Relaxed structures: P63/mmc Ti(10-10) on Fm-3m YH2(111)

7 cells of Ti(10-10) on 8 of YH2(111), with [1-211] along [2-31]; the film is strained by +1.2% and −3.0% in the plane and +0.9% along its normal. The learned potential PET-MAD placed the film on the substrate, for up to three pairs of terminations. DFT then relaxed up to 6 Å on each side of the interface, with the rest of the substrate held and the rest of the film rigid, and the same atoms of each slab alone.

The interface (H64Ti70Y32), relaxed in r2SCAN+rVV10:
166
Lattice="-1.8355 9.5376 0 -9.1775 -3.1792 0 0 0 38.4" pbc="T T F"
H -9.185 -1.057 7.598
H -5.514 -1.057 7.598
H -7.349 2.122 7.598
H -3.678 2.123 7.598
H -9.185 5.302 7.598
H -5.514 5.302 7.598
H -1.843 5.302 7.598
H -3.678 8.481 7.598
Y -7.351 -0.005 8.527
Y -3.68 -0.005 8.527
Y -9.186 3.175 8.527
Y -5.515 3.175 8.527
Y -1.844 3.175 8.527
Y -7.351 6.354 8.527
Y -3.68 6.354 8.527
Y -1.844 9.533 8.527
H -7.356 -2.123 9.207
H -9.192 1.056 9.207
H -5.521 1.056 9.207
H -1.85 1.056 9.207
H -7.356 4.235 9.207
H -3.685 4.236 9.207
H -5.521 7.415 9.207
H -1.85 7.415 9.207
H -7.351 -0.002 10.721
H -3.68 -0.002 10.721
H -0.009 -0.002 10.721
H -9.186 3.178 10.721
H -5.515 3.178 10.721
H -1.844 3.178 10.721
H -7.351 6.357 10.721
H -3.68 6.357 10.721
Y -7.351 -2.123 11.494
Y -9.186 1.057 11.494
Y -5.515 1.057 11.494
Y -1.844 1.057 11.494
Y -7.351 4.236 11.494
Y -3.68 4.236 11.494
Y -5.515 7.415 11.494
Y -1.844 7.415 11.494
H -9.185 -1.061 12.238
H -5.514 -1.061 12.238
H -7.35 2.118 12.238
H -3.679 2.118 12.238
H -9.185 5.297 12.238
H -5.514 5.297 12.238
H -1.843 5.298 12.238
H -3.679 8.477 12.238
H -7.325 -2.131 13.725
H -9.181 1.063 13.722
H -1.847 1.056 13.719
H -7.339 4.232 13.748
H -3.688 4.237 13.733
H -1.846 7.435 13.723
H -5.509 1.03 13.758
H -5.512 7.405 13.754
Y -9.168 -1.067 14.433
Y -1.853 5.319 14.447
Y -5.505 -1.099 14.531
Y -7.347 2.107 14.474
Y -3.682 2.109 14.472
Y -9.168 5.306 14.482
Y -5.516 5.289 14.514
Y -3.686 8.486 14.485
H -1.83 3.187 15.13
H -1.84 9.534 15.148
H -7.335 -0.006 15.222
H -9.18 3.168 15.192
H -3.69 6.363 15.248
H -3.697 0.007 15.297
H -5.518 3.173 15.298
H -7.336 6.335 15.334
H -9.146 -1.087 16.639
H -1.862 5.318 16.644
H -7.351 2.082 16.699
H -3.694 2.151 16.716
H -9.181 5.26 16.719
H -5.468 -1.077 16.824
H -5.516 5.351 16.81
H -3.723 8.486 16.777
Y -0.024 -0.006 17.327
Y -1.766 3.208 17.325
Y -9.213 3.108 17.443
Y -7.387 -0.053 17.497
Y -3.603 6.389 17.51
Y -3.62 0.138 17.587
Y -5.47 3.247 17.621
Y -7.412 6.298 17.709
H -1.679 1.17 18.14
H -3.534 4.227 18.073
H -9.184 1.012 18.202
H -5.617 1.1 18.164
H -7.449 4.1 18.205
H -7.564 -2.32 18.634
H -5.54 7.405 18.594
H -1.661 7.505 18.59
Ti -3.091 4.06 19.913
Ti -6.257 1.169 19.997
Ti -1.179 1.512 19.964
Ti -7.971 3.653 20.029
Ti -9.911 5.695 19.974
Ti -4.592 -1.136 20.155
Ti -9.21 1.022 20.194
Ti -4.97 6.152 20.161
Ti -1.726 6.406 20.434
Ti -7.51 -1.22 20.522
Ti -3.711 1.432 20.844
Ti -3.592 8.53 20.756
Ti -5.537 3.673 20.988
Ti -7.459 6.077 21.066
Ti -1.854 2.898 22.313
Ti -9.132 -2.678 22.371
Ti -7.424 2.258 22.445
Ti -5.572 0.026 22.503
Ti -9.259 4.571 22.487
Ti -3.696 5.12 22.494
Ti -5.514 7.374 22.593
Ti -8.335 -0.173 23.226
Ti -2.714 0.353 23.238
Ti -10.139 2.11 23.225
Ti -6.476 4.807 23.349
Ti -2.775 7.583 23.305
Ti -4.605 2.55 23.362
Ti -8.313 7.107 23.375
Ti -4.623 -1.07 24.994
Ti -6.458 1.201 24.994
Ti -0.952 1.655 24.994
Ti -8.294 3.472 24.994
Ti -2.787 3.926 24.994
Ti -10.129 5.743 24.994
Ti -4.623 6.197 24.994
Ti -7.377 -1.29 25.87
Ti -9.213 0.981 25.87
Ti -3.706 1.435 25.87
Ti -5.542 3.706 25.87
Ti -7.377 5.977 25.87
Ti -1.871 6.431 25.87
Ti -3.706 8.702 25.87
Ti -9.211 -2.669 27.539
Ti -5.54 0.056 27.539
Ti -7.375 2.327 27.539
Ti -1.869 2.781 27.539
Ti -9.211 4.598 27.539
Ti -3.704 5.052 27.539
Ti -5.54 7.323 27.539
Ti -8.297 -0.164 28.402
Ti -2.791 0.29 28.402
Ti -10.133 2.107 28.402
Ti -4.626 2.561 28.402
Ti -6.462 4.832 28.402
Ti -8.297 7.102 28.402
Ti -2.791 7.557 28.402
Ti -4.617 -1.087 29.986
Ti -6.452 1.184 29.986
Ti -0.946 1.638 29.986
Ti -8.288 3.454 29.986
Ti -2.781 3.909 29.986
Ti -10.123 5.725 29.986
Ti -4.617 6.179 29.986
Ti -7.376 -1.309 30.828
Ti -9.211 0.962 30.828
Ti -3.705 1.416 30.828
Ti -5.54 3.687 30.828
Ti -7.376 5.958 30.828
Ti -1.869 6.412 30.828
Ti -3.705 8.683 30.828

The strained slab of P63/mmc Ti(10-10) alone (Ti70), relaxed in r2SCAN+rVV10:
70
Lattice="-1.8355 9.5376 0 -9.1775 -3.1792 0 0 0 24" pbc="T T F"
Ti -4.479 -1.105 6.53
Ti -6.62 1.272 6.529
Ti -0.934 1.679 6.538
Ti -8.134 3.482 6.531
Ti -2.716 3.911 6.529
Ti -10.235 5.802 6.529
Ti -4.787 6.223 6.531
Ti -7.372 -1.254 7.377
Ti -9.24 1.029 7.374
Ti -3.719 1.423 7.379
Ti -5.504 3.702 7.38
Ti -7.424 6.002 7.378
Ti -1.876 6.45 7.408
Ti -3.697 8.688 7.373
Ti -9.206 -2.639 9.007
Ti -5.545 0.085 9.01
Ti -7.378 2.357 9.027
Ti -1.887 2.805 9.002
Ti -9.229 4.619 9.004
Ti -3.696 5.088 9.001
Ti -5.55 7.348 9.026
Ti -8.299 -0.139 9.874
Ti -2.798 0.309 9.878
Ti -10.148 2.128 9.9
Ti -4.621 2.584 9.899
Ti -6.465 4.854 9.865
Ti -8.306 7.125 9.898
Ti -2.782 7.581 9.898
Ti -4.627 -1.053 11.558
Ti -6.462 1.218 11.558
Ti -0.956 1.672 11.558
Ti -8.298 3.489 11.558
Ti -2.791 3.943 11.558
Ti -10.134 5.76 11.558
Ti -4.627 6.214 11.558
Ti -7.381 -1.273 12.434
Ti -9.217 0.998 12.434
Ti -3.71 1.452 12.434
Ti -5.546 3.723 12.434
Ti -7.381 5.994 12.434
Ti -1.875 6.448 12.434
Ti -3.71 8.719 12.434
Ti -9.215 -2.652 14.102
Ti -5.544 0.073 14.102
Ti -7.379 2.344 14.102
Ti -1.873 2.798 14.102
Ti -9.215 4.615 14.102
Ti -3.708 5.069 14.102
Ti -5.544 7.34 14.102
Ti -8.302 -0.147 14.966
Ti -2.795 0.307 14.966
Ti -10.137 2.124 14.966
Ti -4.63 2.578 14.966
Ti -6.466 4.849 14.966
Ti -8.302 7.12 14.966
Ti -2.795 7.574 14.966
Ti -4.621 -1.07 16.549
Ti -6.457 1.201 16.549
Ti -0.95 1.655 16.549
Ti -8.292 3.471 16.549
Ti -2.786 3.926 16.549
Ti -10.128 5.742 16.549
Ti -4.621 6.196 16.549
Ti -7.38 -1.292 17.391
Ti -9.216 0.979 17.391
Ti -3.709 1.433 17.391
Ti -5.545 3.704 17.391
Ti -7.38 5.975 17.391
Ti -1.874 6.429 17.391
Ti -3.709 8.7 17.391
